Relaxed structures from a DFT study of cyclo[C(CHCH)CHCHCHCH] adsorbed on Ru(0001)

They can include metastable forms and reference structures, such as a clean host or a free molecule. Learned potentials proposed many of the starting structures, and made any amorphous part.

A slab (C7H6Ru64), relaxed in rev-vdW-DF2 with the first 32 atoms held:
77
Lattice="10.8425 0 0 -5.4212 9.3898 0 0 0 22.5" pbc="T T F"
Ru 0 1.565 6
Ru 2.711 1.565 6
Ru 5.421 1.565 6
Ru 8.132 1.565 6
Ru -1.355 3.912 6
Ru 1.355 3.912 6
Ru 4.066 3.912 6
Ru 6.777 3.912 6
Ru -2.711 6.26 6
Ru 0 6.26 6
Ru 2.711 6.26 6
Ru 5.421 6.26 6
Ru -4.066 8.607 6
Ru -1.355 8.607 6
Ru 1.355 8.607 6
Ru 4.066 8.607 6
Ru 1.355 0.783 8.138
Ru 4.066 0.783 8.138
Ru 6.777 0.783 8.138
Ru 9.487 0.783 8.138
Ru 0 3.13 8.138
Ru 2.711 3.13 8.138
Ru 5.421 3.13 8.138
Ru 8.132 3.13 8.138
Ru -1.355 5.477 8.138
Ru 1.355 5.477 8.138
Ru 4.066 5.477 8.138
Ru 6.777 5.477 8.138
Ru -2.711 7.825 8.138
Ru 0 7.825 8.138
Ru 2.711 7.825 8.138
Ru 5.421 7.825 8.138
Ru -1.349 3.896 10.245
Ru 6.777 3.923 10.238
Ru 0.003 1.552 10.263
Ru 2.717 1.566 10.269
Ru 5.428 1.575 10.281
Ru 8.14 1.556 10.257
Ru 1.375 3.908 10.265
Ru 4.077 3.912 10.286
Ru -2.722 6.263 10.264
Ru 0.021 6.263 10.256
Ru 2.707 6.253 10.281
Ru 5.424 6.26 10.258
Ru -4.055 8.608 10.278
Ru -1.343 8.606 10.274
Ru 1.361 8.606 10.274
Ru 4.074 8.601 10.279
Ru 6.782 0.746 12.326
Ru 9.483 0.741 12.322
Ru 1.37 0.772 12.326
Ru 4.064 0.785 12.335
Ru 0.018 3.119 12.345
Ru 2.751 3.111 12.33
Ru -1.345 5.518 12.302
Ru 4.059 5.498 12.326
Ru -2.729 7.846 12.325
Ru 2.729 7.844 12.328
Ru 5.437 7.809 12.334
Ru 0.016 7.859 12.32
Ru 5.412 3.118 12.374
Ru 8.139 3.094 12.352
Ru 1.347 5.475 12.432
Ru 6.778 5.517 12.403
C 6.966 4.103 13.886
H 6.025 3.656 14.343
C -1.368 4.199 14.422
C -1.074 5.621 14.441
C -0.095 3.466 14.486
C 8.165 3.555 14.478
C 0.394 5.771 14.527
C 0.975 4.466 14.561
H -1.767 6.342 14.878
H -0.019 2.496 14.983
H 1.967 4.248 14.957
H 0.87 6.655 14.951
H 8.083 2.684 15.141

A slab (C7H6Ru64), relaxed in rev-vdW-DF2 with the first 32 atoms held:
77
Lattice="10.8425 0 0 -5.4212 9.3898 0 0 0 22.5" pbc="T T F"
Ru 0 1.565 6
Ru 2.711 1.565 6
Ru 5.421 1.565 6
Ru 8.132 1.565 6
Ru -1.355 3.912 6
Ru 1.355 3.912 6
Ru 4.066 3.912 6
Ru 6.777 3.912 6
Ru -2.711 6.26 6
Ru 0 6.26 6
Ru 2.711 6.26 6
Ru 5.421 6.26 6
Ru -4.066 8.607 6
Ru -1.355 8.607 6
Ru 1.355 8.607 6
Ru 4.066 8.607 6
Ru 1.355 0.783 8.138
Ru 4.066 0.783 8.138
Ru 6.777 0.783 8.138
Ru 9.487 0.783 8.138
Ru 0 3.13 8.138
Ru 2.711 3.13 8.138
Ru 5.421 3.13 8.138
Ru 8.132 3.13 8.138
Ru -1.355 5.477 8.138
Ru 1.355 5.477 8.138
Ru 4.066 5.477 8.138
Ru 6.777 5.477 8.138
Ru -2.711 7.825 8.138
Ru 0 7.825 8.138
Ru 2.711 7.825 8.138
Ru 5.421 7.825 8.138
Ru 0.004 1.533 10.245
Ru -1.368 3.924 10.248
Ru 1.384 3.922 10.243
Ru 4.072 8.586 10.249
Ru 2.718 1.563 10.269
Ru 5.436 1.565 10.28
Ru 8.152 1.557 10.255
Ru 4.074 3.905 10.273
Ru 6.787 3.909 10.273
Ru -2.709 6.256 10.277
Ru 0.003 6.263 10.267
Ru 2.709 6.254 10.278
Ru 5.436 6.257 10.286
Ru -4.058 8.599 10.278
Ru -1.347 8.606 10.273
Ru 1.369 8.604 10.277
Ru 1.353 0.741 12.331
Ru 4.078 0.773 12.33
Ru 6.761 0.785 12.348
Ru 0.01 3.108 12.261
Ru 5.42 3.134 12.333
Ru -1.358 5.526 12.337
Ru 4.1 5.5 12.324
Ru 6.777 5.481 12.336
Ru -2.707 7.833 12.332
Ru 2.716 7.816 12.329
Ru 5.418 7.83 12.333
Ru 0.005 7.864 12.326
Ru 9.481 0.773 12.374
Ru 2.729 3.136 12.381
Ru 8.148 3.136 12.423
Ru 1.356 5.482 12.399
C 8.645 1.696 14.015
C 0.877 2.588 14.38
C -0.323 3.401 14.371
C 0.127 4.801 14.426
C 9.11 2.964 14.485
C 2.058 3.444 14.482
C 1.566 4.833 14.533
H 7.817 1.245 14.597
H 0.874 1.527 14.66
H -0.521 5.617 14.77
H 2.112 5.63 15.037
H 2.93 3.13 15.062
H 8.514 3.506 15.234

A slab (C7H6Ru64), relaxed in rev-vdW-DF2 with the first 32 atoms held:
77
Lattice="10.8425 0 0 -5.4212 9.3898 0 0 0 22.5" pbc="T T F"
Ru 0 1.565 6
Ru 2.711 1.565 6
Ru 5.421 1.565 6
Ru 8.132 1.565 6
Ru -1.355 3.912 6
Ru 1.355 3.912 6
Ru 4.066 3.912 6
Ru 6.777 3.912 6
Ru -2.711 6.26 6
Ru 0 6.26 6
Ru 2.711 6.26 6
Ru 5.421 6.26 6
Ru -4.066 8.607 6
Ru -1.355 8.607 6
Ru 1.355 8.607 6
Ru 4.066 8.607 6
Ru 1.355 0.783 8.138
Ru 4.066 0.783 8.138
Ru 6.777 0.783 8.138
Ru 9.487 0.783 8.138
Ru 0 3.13 8.138
Ru 2.711 3.13 8.138
Ru 5.421 3.13 8.138
Ru 8.132 3.13 8.138
Ru -1.355 5.477 8.138
Ru 1.355 5.477 8.138
Ru 4.066 5.477 8.138
Ru 6.777 5.477 8.138
Ru -2.711 7.825 8.138
Ru 0 7.825 8.138
Ru 2.711 7.825 8.138
Ru 5.421 7.825 8.138
Ru 2.726 1.568 10.245
Ru 4.082 3.915 10.248
Ru -4.054 8.589 10.247
Ru -0.013 1.573 10.267
Ru 5.428 1.566 10.266
Ru 8.138 1.563 10.27
Ru -1.34 3.91 10.269
Ru 1.369 3.9 10.257
Ru 6.783 3.909 10.279
Ru -2.702 6.255 10.268
Ru 0.009 6.256 10.286
Ru 2.71 6.256 10.282
Ru 5.43 6.266 10.271
Ru -1.347 8.606 10.263
Ru 1.358 8.608 10.264
Ru 4.069 8.601 10.274
Ru 1.308 0.758 12.335
Ru 6.794 0.786 12.324
Ru 9.432 0.776 12.321
Ru 8.138 3.132 12.331
Ru 5.443 3.156 12.321
Ru -1.368 5.486 12.327
Ru 4.104 5.502 12.323
Ru 6.772 5.465 12.326
Ru 0.022 7.811 12.323
Ru 2.698 7.829 12.333
Ru 5.4 7.805 12.32
Ru 4.067 0.813 12.401
Ru -0.02 3.096 12.426
Ru 2.77 3.162 12.356
Ru 1.341 5.503 12.379
Ru -2.708 7.835 12.381
C 1.46 3.765 13.839
C 1.752 1.353 14.409
C 3.239 1.367 14.447
H 1.323 4.744 14.39
C 3.692 0.006 14.519
C 0.921 2.58 14.457
C -2.89 8.496 14.494
C -4.08 9.365 14.476
H -5.067 9.03 14.804
H 3.789 2.205 14.877
H -0.769 9.103 14.944
H -2.886 7.565 15.068
H 0.15 2.646 15.237
